Relaxed surfaces of Au3Ag3Ge10P12 (R3m)

Miller indices refer to the conventional cell with roughly a = 14.5 Å, c = 8.9 Å. A slab's termination, or an adsorbate's site, needn't be the most stable one. Unless it was free, the lattice is the bulk crystal's, which may come from another functional.

A (01-12) slab (9 Ag, 9 Au, 30 Ge and 36 P atoms), relaxed in r2SCAN+rVV10 with the first 28 atoms held:
84
Lattice="8.889 0 0 0 14.5007 0 0 0 26.479" pbc="T T F"
P 3.782 1.844 11.42
P 3.782 12.657 11.42
Ge 1.468 1.827 11.533
Ge 1.468 12.673 11.533
Au 1.734 5.801 11.682
Au 1.734 8.7 11.682
Ge 7.149 0 11.912
Ge 7.399 3.641 12.589
Ge 8.07 7.25 12.596
Ge 7.399 10.86 12.589
P 0.581 0 12.673
P 0.839 3.75 12.696
P 0.839 10.75 12.696
Ag 4.083 5.81 13.302
Ag 4.083 8.691 13.302
P 6.743 1.672 13.646
P 6.594 5.569 13.589
P 6.594 8.931 13.589
P 6.743 12.829 13.646
Ge 4.418 1.813 13.652
Ge 4.418 12.687 13.652
Ag 1.734 7.25 14.14
P 3.586 3.725 14.662
P 3.586 10.775 14.662
P 3.61 0 14.879
Ge 1.255 3.073 15.028
Ge 1.255 11.428 15.028
Au 1.16 0 15.059
Ge 4.413 5.54 7.226
P 6.738 6.126 7.237
P 6.738 8.375 7.237
Ge 4.413 8.961 7.226
Ge 1.139 7.25 7.778
Ge 1.384 3.688 7.953
Ge 1.384 10.813 7.953
Ge 2.016 0 8.1
Au 4.355 1.355 8.152
Au 4.355 13.146 8.152
P 3.744 3.641 8.434
P 3.461 7.25 8.449
P 3.744 10.86 8.434
P 0.824 1.758 9.278
P 0.824 12.743 9.278
Ag 7.25 1.441 9.395
P 0.809 5.496 9.429
Ge 7.379 5.54 9.438
P 0.809 9.005 9.429
Ge 7.379 8.961 9.438
Ag 7.25 13.06 9.395
Ag 5.076 0 10.411
P 6.506 3.608 10.405
P 6.506 10.892 10.405
Ge 4.171 4.183 10.742
P 6.547 7.25 10.744
Ge 4.171 10.318 10.742
Au 4.08 7.25 10.838
P 0.88 5.406 15.715
Ge 7.447 5.39 15.734
P 0.88 9.095 15.715
Ge 7.447 9.11 15.734
Au 7.954 1.715 15.77
Au 7.954 12.786 15.77
Ge 4.095 7.25 16.205
P 6.44 7.25 16.729
P 6.763 3.492 16.943
Ge 4.397 3.566 16.868
Ge 4.397 10.935 16.868
P 6.763 11.008 16.943
Ge 4.517 0 17.12
Ag 1.256 1.644 17.458
Ag 1.256 12.856 17.458
Ag 7.028 0 17.636
P 3.908 5.562 17.945
P 3.908 8.939 17.945
Ge 1.583 5.425 18.018
Ge 1.583 9.076 18.018
P 3.648 1.835 18.202
P 3.648 12.666 18.202
Au 7.681 7.25 18.702
Ge 7.585 4.622 18.942
Ge 7.585 9.879 18.942
P 0.736 3.539 19.065
P 0.736 10.962 19.065
P 1.037 7.25 19.391

A (11-20) slab (6 Ag, 6 Au, 20 Ge and 24 P atoms), relaxed in r2SCAN+rVV10 with the first 22 atoms held:
56
Lattice="8.889 0 0 3.0118 8.4407 0 0 0 28.9315" pbc="T T F"
Ag 1.145 0.734 12.281
Au 10.696 7.555 12.29
P 3.655 1.021 12.522
P 9.755 5.298 12.512
P 6.794 3.072 12.684
Ge 4.48 3.185 12.668
Ge 7.43 5.304 12.654
Ge 4.267 6.68 13.913
P 6.789 0.128 14.34
P 9.536 2.094 14.366
Ge 4.46 0.02 14.45
Ge 1.522 4.241 14.481
P 3.85 4.348 14.591
P 6.598 6.314 14.566
Ge 7.206 2.46 15.018
P 3.855 7.293 16.247
Ge 1.48 1.084 16.278
Ge 10.43 7.406 16.264
P 3.804 1.078 16.419
P 9.606 5.241 16.41
Au 4.746 3.334 16.641
Ag 7.095 4.954 16.651
P 7.024 2.063 7.038
Ge 1.671 4.096 7.27
P 9.012 2.283 7.94
Ge 7.485 5.594 8.513
P 3.705 0.714 8.663
Au 6.218 0.489 8.773
Ge 3.271 2.908 8.888
P 7.254 3.196 8.923
P 9.756 5.272 9.242
Ag 1.223 0.488 9.277
Ge 11.03 7.309 9.508
P 6.626 6.32 10.706
Ge 7.732 8.385 10.691
P 3.598 4.244 10.8
Ag 7.782 1.621 10.945
Ge 10.131 3.598 10.912
Au 4.241 6.622 10.866
Ag 4.843 5.841 17.986
Ge 7.192 7.819 18.019
P 6.536 0.024 18.131
Au 7.179 2.402 18.066
P 9.564 2.1 18.225
Ge 1.781 4.165 18.241
Ge 5.079 3.088 19.424
P 3.805 1.051 19.689
Ag 7.174 4.709 19.654
Ge 9.222 7.129 20.043
P 4.315 7.416 20.008
Au 3.279 4.71 20.159
P 9.655 4.934 20.269
Ge 1.535 1.374 20.419
P 6.074 6.504 20.991
Ge 7.622 8.316 21.661
P 4.085 6.284 21.894

A (01-12) slab (9 Ag, 9 Au, 30 Ge and 36 P atoms), relaxed in r2SCAN+rVV10 with the first 32 atoms held:
84
Lattice="8.889 0 0 0 14.5007 0 0 0 27.061" pbc="T T F"
P 3.782 1.844 11.42
P 3.782 12.657 11.42
Ge 1.468 1.827 11.533
Ge 1.468 12.673 11.533
Au 1.734 5.801 11.682
Au 1.734 8.7 11.682
Ge 7.149 0 11.912
Ge 7.399 3.641 12.589
Ge 8.07 7.25 12.596
Ge 7.399 10.86 12.589
P 0.581 0 12.673
P 0.839 3.75 12.696
P 0.839 10.75 12.696
Ag 4.083 5.81 13.302
Ag 4.083 8.691 13.302
P 6.743 1.672 13.646
P 6.594 5.569 13.589
P 6.594 8.931 13.589
P 6.743 12.829 13.646
Ge 4.418 1.813 13.652
Ge 4.418 12.687 13.652
Ag 1.734 7.25 14.14
P 3.586 3.725 14.662
P 3.586 10.775 14.662
P 3.61 0 14.879
Ge 1.255 3.073 15.028
Ge 1.255 11.428 15.028
Au 1.16 0 15.059
P 0.844 5.406 15.641
P 0.844 9.094 15.641
Ge 7.418 5.423 15.754
Ge 7.418 9.078 15.754
P 6.89 5.646 7.16
Ge 5.16 9.039 7.347
Ge 4.754 5.545 7.777
Ge 1.246 7.285 7.757
Ge 1.365 3.705 7.972
Ge 1.447 10.79 7.989
Au 4.361 1.318 8.149
Ge 2.029 14.486 8.071
Au 4.329 13.104 8.189
P 3.657 7.425 8.408
P 3.826 10.786 8.436
P 3.715 3.599 8.463
Ge 7.155 9.014 9.219
P 0.836 1.744 9.269
P 0.843 12.736 9.267
Ag 7.265 1.426 9.408
P 0.872 5.532 9.422
Ge 7.429 5.488 9.381
P 0.659 9.013 9.368
Ag 7.271 13.027 9.449
P 6.542 3.592 10.428
Ag 5.081 14.497 10.416
P 6.49 10.886 10.462
P 6.608 7.259 10.682
Ge 4.202 4.182 10.788
Au 4.135 7.268 10.849
Ge 4.161 10.342 10.765
Au 7.866 1.501 15.742
Au 7.377 13.204 16.03
Ge 4.042 7.189 16.233
P 6.732 3.452 16.646
P 6.386 7.232 16.791
Ge 4.415 3.538 16.856
Ge 4.379 10.88 16.874
P 6.729 11.01 16.919
Ge 4.967 14.244 16.87
Ag 1.131 12.909 17.361
Ag 1.259 1.492 17.496
P 3.858 8.894 17.942
Ge 1.547 9.038 17.943
Ge 1.441 5.333 17.957
P 3.802 5.475 17.982
P 3.642 12.719 18.049
P 4.235 1.607 18.194
Ag 7.556 0.281 18.266
Ge 7.546 2.998 18.742
Au 7.697 7.42 18.688
P 0.741 10.97 18.929
Ge 7.502 10.037 19.015
P 0.875 3.37 19.17
P 1.02 7.206 19.343
P 5.916 1.663 19.68

A (10-10) slab (9 Ag, 9 Au, 30 Ge and 36 P atoms), relaxed in r2SCAN+rVV10 with the first 28 atoms held:
84
Lattice="8.9619 0 0 0 14.5007 0 0 0 26.4643" pbc="T T F"
Au 4.735 0 11.386
Ge 4.738 3.073 11.486
Ge 4.738 11.428 11.486
P 2.294 0 11.642
P 2.402 3.75 11.877
P 2.402 10.75 11.877
Ag 4.063 7.25 12.235
P 8.164 1.681 12.812
P 8.164 12.82 12.812
Ge 1.518 1.827 12.861
P 8.269 5.579 12.933
P 8.269 8.922 12.933
Ge 1.518 12.673 12.861
Au 1.748 5.801 13.061
Au 1.748 8.7 13.061
P 5.389 0 13.753
P 5.177 3.725 13.804
P 5.177 10.775 13.804
Ge 7.493 3.61 13.906
Ge 6.772 7.25 13.898
Ge 7.493 10.891 13.906
Ge 7.725 0 14.536
Ag 4.063 5.81 14.729
Ag 4.063 8.691 14.729
Ge 4.506 1.813 14.927
Ge 4.506 12.687 14.927
P 2.19 1.844 15.078
P 2.19 12.657 15.078
P 4.969 7.25 7.117
P 5.272 3.488 7.509
P 5.272 11.013 7.509
Ge 7.321 4.604 7.612
Ge 7.321 9.896 7.612
Au 7.21 7.25 7.816
P 2.358 1.825 8.361
P 2.358 12.676 8.361
Ge 4.416 5.428 8.5
P 2.087 5.55 8.528
P 2.087 8.951 8.528
Ge 4.416 9.073 8.5
Ag 7.836 0 8.705
Au 4.685 1.714 9.092
Au 4.685 12.787 9.092
Ge 1.352 0 9.394
P 8.183 3.501 9.577
P 8.183 11 9.577
Ge 1.583 3.597 9.653
Ge 1.583 10.904 9.653
P 8.47 7.25 9.774
Ge 1.864 7.25 10.25
Ag 6.928 1.594 10.672
Ag 6.928 12.906 10.672
P 5.129 5.405 10.795
Ge 7.454 5.386 10.77
P 5.129 9.096 10.795
Ge 7.454 9.115 10.77
Au 1.755 7.25 15.555
Ge 1.748 4.179 15.766
P 8.268 7.25 15.751
Ge 1.748 10.322 15.766
Ag 0.865 0 16.056
P 8.363 3.561 16.116
P 8.363 10.94 16.116
Au 7.569 1.414 16.986
P 5.143 5.485 17.027
Ge 7.452 5.519 17.039
P 5.143 9.016 17.027
Ge 7.452 8.982 17.039
Au 7.569 13.086 16.986
P 5.158 1.759 17.185
P 5.158 12.742 17.185
P 2.51 7.25 17.901
P 2.237 3.63 18.07
P 2.237 10.871 18.07
Ge 3.881 0 18.237
Ag 1.313 1.381 18.326
Ag 1.313 13.12 18.326
Ge 4.611 3.688 18.547
Ge 4.611 10.813 18.547
Ge 4.815 7.25 18.663
Ge 1.517 5.568 19.085
Ge 1.517 8.933 19.085
P 8.184 6.124 19.228
P 8.184 8.376 19.228

A (10-10) slab (9 Ag, 9 Au, 30 Ge and 36 P atoms), relaxed in r2SCAN+rVV10 with the first 28 atoms held:
84
Lattice="8.9619 0 0 0 14.5007 0 0 0 26.4643" pbc="T T F"
Au 4.735 0 11.386
Ge 4.738 3.073 11.486
Ge 4.738 11.428 11.486
P 2.294 0 11.642
P 2.402 3.75 11.877
P 2.402 10.75 11.877
Ag 4.063 7.25 12.235
P 8.164 1.681 12.812
P 8.164 12.82 12.812
Ge 1.518 1.827 12.861
P 8.269 5.579 12.933
P 8.269 8.922 12.933
Ge 1.518 12.673 12.861
Au 1.748 5.801 13.061
Au 1.748 8.7 13.061
P 5.389 0 13.753
P 5.177 3.725 13.804
P 5.177 10.775 13.804
Ge 7.493 3.61 13.906
Ge 6.772 7.25 13.898
Ge 7.493 10.891 13.906
Ge 7.725 0 14.536
Ag 4.063 5.81 14.729
Ag 4.063 8.691 14.729
Ge 4.506 1.813 14.927
Ge 4.506 12.687 14.927
P 2.19 1.844 15.078
P 2.19 12.657 15.078
P 4.965 7.25 7.126
P 5.266 3.474 7.532
P 5.266 11.026 7.532
Ge 7.316 4.597 7.605
Ge 7.316 9.903 7.605
Au 7.21 7.25 7.81
P 2.377 1.788 8.38
P 2.377 12.713 8.38
Ge 4.417 5.424 8.513
P 2.092 5.548 8.536
P 2.092 8.952 8.536
Ge 4.417 9.077 8.513
Ag 7.705 0 8.698
Au 4.73 1.601 9.044
Au 4.73 12.9 9.044
Ge 1.264 0 9.411
P 8.192 3.501 9.57
Ge 1.598 3.582 9.646
Ge 1.598 10.919 9.646
P 8.192 11 9.57
P 8.469 7.25 9.769
Ge 1.861 7.25 10.253
Ag 6.93 1.622 10.689
Ag 6.93 12.878 10.689
P 5.135 5.408 10.801
Ge 7.461 5.384 10.766
P 5.135 9.093 10.801
Ge 7.461 9.116 10.766
Au 1.759 7.25 15.551
P 8.268 7.25 15.749
Ge 1.748 4.178 15.757
Ge 1.748 10.322 15.757
Ag 0.865 0 16.055
P 8.367 3.561 16.115
P 8.367 10.939 16.115
Au 7.571 1.416 16.986
P 5.148 5.484 17.027
Ge 7.458 5.52 17.04
P 5.148 9.017 17.027
Ge 7.458 8.98 17.04
Au 7.571 13.084 16.986
P 5.16 1.755 17.185
P 5.16 12.746 17.185
P 2.508 7.25 17.877
P 2.233 3.636 18.065
P 2.233 10.865 18.065
Ge 3.878 0 18.237
Ag 1.316 1.381 18.326
Ag 1.316 13.119 18.326
Ge 4.607 3.686 18.538
Ge 4.607 10.815 18.538
Ge 4.811 7.25 18.66
Ge 1.518 5.579 19.086
Ge 1.518 8.922 19.086
P 8.177 6.127 19.234
P 8.177 8.374 19.234

A (21-31) slab (9 Ag, 9 Au, 30 Ge and 36 P atoms), relaxed in r2SCAN+rVV10 with the first 31 atoms held:
84
Lattice="8.889 0 0 0.0732 14.59 0 0 0 26.5899" pbc="T T F"
P 6.789 1.85 11.001
P 6.816 12.694 10.962
Ag 7.095 7.186 11.394
Ge 7.206 4.21 11.572
Ge 7.222 10.358 11.551
P 0.717 7.316 11.746
P 0.654 11.019 11.93
P 0.647 3.569 11.956
Au 7.757 14.542 12.276
Ge 1.522 5.489 12.923
P 3.85 5.637 12.881
P 3.855 9.015 12.907
Ge 1.541 9.121 12.949
P 3.655 1.721 13.023
P 3.683 12.933 13.026
Ag 1.145 1.352 13.089
Au 1.233 13.089 13.115
P 6.794 3.583 13.901
P 6.598 7.331 13.88
P 6.816 11.033 13.864
Ge 5.132 0.024 13.988
Ge 4.48 3.672 13.972
Ge 4.491 10.967 13.99
Ge 4.267 7.324 14.627
Ag 7.684 1.364 14.756
Au 7.757 13.101 14.792
Ge 7.43 5.504 15.037
Ge 7.472 9.136 15.047
P 0.866 5.429 15.157
P 0.912 9.175 15.195
Ag 1.218 14.511 15.589
P 6.883 0.017 7.313
P 6.679 3.68 7.545
Ge 4.567 2.672 7.599
P 6.66 10.912 7.552
Ge 4.608 11.964 7.623
Ag 4.511 0.023 7.692
P 0.654 5.446 8.404
P 0.763 9.165 8.362
Ge 7.483 12.778 8.648
P 0.889 1.697 8.674
Ge 7.452 1.805 8.68
P 0.92 12.91 8.678
Au 7.239 5.442 9.146
Au 3.929 7.248 9.087
Ag 7.267 8.995 9.079
Ge 1.521 7.314 9.485
P 3.788 3.707 9.639
P 3.806 10.86 9.616
Ge 1.425 3.689 9.736
Ge 1.459 10.908 9.716
P 3.556 14.588 9.857
Ge 1.135 0.004 10.401
Ag 5.072 9.011 10.749
Au 5.033 5.485 10.763
Ge 4.466 1.841 10.876
Ge 4.496 12.718 10.863
P 3.653 0.045 15.821
Ge 1.227 3.086 15.817
Ge 1.334 11.526 15.781
Au 2.18 7.316 16.107
P 3.551 3.688 16.152
P 3.665 10.936 16.199
Au 4.401 5.828 16.943
Ge 4.444 1.766 17.132
P 6.749 1.81 17.096
Ag 4.415 8.699 17.124
Ge 4.589 12.905 17.062
P 6.897 12.875 17.06
P 6.743 5.544 17.279
P 6.878 9.087 17.31
P 0.78 3.622 18.121
P 0.858 10.991 18.125
P 0.445 0.256 18.168
Au 1.322 5.924 18.294
Ag 1.579 8.66 18.422
Ge 7.986 7.258 18.474
Ge 7.31 3.597 18.602
Ge 7.382 11.076 18.591
Ge 1.696 13.045 18.648
Ge 7.023 0.034 18.732
P 3.761 1.2 19.307
P 3.855 13.561 19.259
Ge 1.399 1.853 19.644

A (40-41) slab (12 Ag, 12 Au, 40 Ge and 48 P atoms), relaxed in r2SCAN+rVV10 with the first 56 atoms held:
112
Lattice="14.5007 0 0 7.2503 12.6612 0 0 0 24.8523" pbc="T T F"
P 14.501 4.163 10.163
P 12.82 7.468 10.245
P 16.182 7.468 10.245
P 14.501 10.398 10.216
P 10.775 10.615 10.193
P 18.226 10.615 10.193
P 5.406 1.194 10.408
P 9.094 1.194 10.408
P 3.75 4.139 10.42
P 10.75 4.139 10.42
P 5.579 7.409 10.393
P 8.922 7.409 10.393
Au 14.501 1.775 10.728
Ag 8.691 11.972 10.698
Ag 20.311 11.972 10.698
Ge 3.073 1.805 10.824
Ge 11.428 1.805 10.824
Ge 7.25 9.141 10.809
Ge 12.687 11.62 11.031
Ge 16.314 11.62 11.031
Ge 12.673 5.298 11.056
Ge 16.328 5.298 11.056
Ge 10.891 8.463 11.055
Ge 18.11 8.463 11.055
Ag 7.25 2.69 11.307
Au 5.801 5.148 11.321
Au 8.7 5.148 11.321
Ge 14.501 8.452 11.726
P 7.25 8.367 13.126
P 14.501 1.94 13.179
P 3.725 2.157 13.156
P 10.775 2.157 13.156
P 8.931 11.671 13.207
P 20.07 11.671 13.207
P 12.657 5.398 13.371
P 16.345 5.398 13.371
P 11.001 8.342 13.383
P 18.001 8.342 13.383
P 12.829 11.613 13.356
P 16.172 11.613 13.356
Ag 5.81 3.514 13.661
Ag 8.691 3.514 13.661
Au 7.25 5.978 13.691
Ge 7.25 0.683 13.772
Ge 4.177 6.008 13.787
Ge 10.323 6.008 13.787
Ge 3.61 0.005 14.018
Ge 10.891 0.005 14.018
Ge 1.813 3.162 13.994
Ge 12.687 3.162 13.994
Ge 9.078 9.501 14.019
Ge 19.924 9.501 14.019
Ag 14.501 6.893 14.27
Au 13.051 9.351 14.284
Au 15.95 9.351 14.284
Ge 7.25 12.655 14.689
P 7.25 0.207 6.868
P 1.974 3.02 6.989
P 12.527 3.02 6.989
P 3.453 0.067 7.141
P 11.048 0.067 7.141
P 5.569 9.658 7.12
P 8.932 9.658 7.12
P 5.504 3.32 7.24
P 8.997 3.32 7.24
P 7.25 6.287 7.218
P 10.996 6.54 7.158
P 18.005 6.54 7.158
Ge 11.009 10.482 7.824
Ge 17.992 10.482 7.824
Ge 14.501 3.57 7.919
Ag 12.561 8.409 7.917
Ag 16.441 8.409 7.917
Ge 5.379 1.104 8.026
Ge 9.121 1.104 8.026
Ge 5.431 7.505 8.023
Ge 9.07 7.505 8.023
Au 14.501 10.812 7.963
Ge 3.594 4.383 8.077
Ge 10.906 4.383 8.077
Ag 7.25 11.137 8.297
Au 1.521 0.956 8.354
Au 12.98 0.956 8.354
Ge 7.25 4.308 8.539
P 7.25 0.027 16.129
P 7.25 6.27 16.105
P 10.899 6.305 16.116
P 18.103 6.305 16.116
P 5.46 3.175 16.174
P 9.041 3.175 16.174
P 12.8 3.316 16.336
P 16.201 3.316 16.336
P 9.25 9.504 16.352
P 19.752 9.504 16.352
P 10.956 12.468 16.351
P 18.045 12.468 16.351
Ag 13.025 7.621 16.505
Ag 15.976 7.621 16.505
Au 14.501 10.28 16.457
Au 1.628 0.948 16.571
Au 12.873 0.948 16.571
Ge 11.61 10.123 16.566
Ge 17.391 10.123 16.566
Ge 14.501 4.994 16.668
Ag 7.25 10.96 16.696
Ge 5.43 7.278 17.224
Ge 9.071 7.278 17.224
Ge 5.501 1.095 17.291
Ge 9 1.095 17.291
Ge 3.684 4.27 17.282
Ge 10.816 4.27 17.282
Ge 7.25 4.222 17.5

A (11-20) slab (12 Ag, 12 Au, 40 Ge and 48 P atoms), relaxed in r2SCAN+rVV10:
112
Lattice="8.889 0 0 -2.8653 16.8814 0 0 0 28.9007" pbc="T T F"
P 6.79 6.509 7.101
Ge 4.335 11.954 7.404
Ge -0.468 8.153 7.598
P 6.265 13.317 7.63
Ag 1.641 9.842 7.764
Au 4.62 6.924 8.058
Ge 1.203 14.091 8.531
P 3.846 0.978 8.62
Ge 4.373 3.328 8.613
Ag 4.282 9.598 8.619
P 0.958 5.098 8.68
P 6.731 3.037 8.845
P 6.777 9.575 8.755
Ge 7.52 5.222 8.909
Au 1.861 7.31 8.929
P 3.538 13.64 8.863
Ge -1.45 11.828 9.022
P 0.852 11.783 9.035
Ag 1.493 0.468 9.116
Au 5.339 15.188 9.094
Ge 4.227 6.483 10.467
P 6.827 0.007 10.605
Ge 4.438 0.076 10.626
Ge -1.517 15.111 10.592
P 0.6 2.123 10.729
Ge 1.526 4.259 10.746
P 0.834 8.674 10.741
P 3.86 4.168 10.829
Ge 7.381 8.51 10.769
P 3.578 10.594 10.784
P 0.789 14.76 10.799
P 6.623 6.32 10.854
Ge 4.43 12.748 10.874
Ge 7.124 2.388 11.118
P -2.105 12.791 11.053
Ge 1.241 11.031 11.337
Ge 1.52 1.186 12.634
Ge 1.464 7.438 12.615
Ge 4.524 15.91 12.645
P 3.849 1.082 12.71
Au 5.037 3.231 12.735
P 0.681 5.262 12.7
P 3.784 7.295 12.678
Ge 4.427 9.536 12.657
P 6.745 9.523 12.779
P 3.688 13.746 12.813
P -2.041 15.841 12.751
Ag 1.184 13.427 12.942
Ag 7.063 5.173 13.041
Au -1.183 11.782 13.019
P 6.513 0.21 14.45
P 0.707 2.39 14.45
Au 7.167 2.622 14.45
Ge 2.095 4.369 14.45
Ag 4.521 5.473 14.45
Ge 7.19 7.784 14.45
P 0.607 8.577 14.45
P 3.614 10.774 14.45
Au 1.174 10.981 14.45
Ge 5.155 12.705 14.45
Ag -1.075 14.25 14.45
Ge 1.343 16.288 14.45
Ag 7.063 5.173 15.86
Au -1.183 11.782 15.881
Ag 1.184 13.427 15.959
P 6.745 9.523 16.122
P 3.688 13.746 16.088
P -2.041 15.841 16.15
P 3.849 1.082 16.191
Au 5.037 3.231 16.165
P 0.681 5.262 16.2
P 3.784 7.295 16.223
Ge 4.427 9.536 16.243
Ge 1.52 1.186 16.267
Ge 1.464 7.438 16.285
Ge 4.524 15.91 16.256
Ge 1.241 11.031 17.563
Ge 7.124 2.388 17.783
P -2.105 12.791 17.848
P 6.623 6.32 18.047
Ge 4.43 12.748 18.027
P 3.86 4.168 18.072
Ge 7.381 8.51 18.132
P 3.578 10.594 18.117
P 0.789 14.76 18.102
P 0.6 2.123 18.171
Ge 1.526 4.259 18.155
P 0.834 8.674 18.159
P 6.827 0.007 18.296
Ge 4.438 0.076 18.275
Ge -1.517 15.111 18.309
Ge 4.227 6.483 18.434
Ag 1.493 0.468 19.784
Au 5.339 15.188 19.807
Ge -1.45 11.828 19.879
P 0.852 11.783 19.865
Ge 7.52 5.222 19.991
Au 1.861 7.31 19.972
P 3.538 13.64 20.038
P 6.731 3.037 20.056
P 6.777 9.575 20.146
P 0.958 5.098 20.22
P 3.846 0.978 20.281
Ge 4.373 3.328 20.287
Ag 4.282 9.598 20.281
Ge 1.203 14.091 20.369
Au 4.62 6.924 20.843
Ag 1.641 9.842 21.137
Ge -0.468 8.153 21.302
P 6.265 13.317 21.271
Ge 4.335 11.954 21.496
P 6.79 6.509 21.799
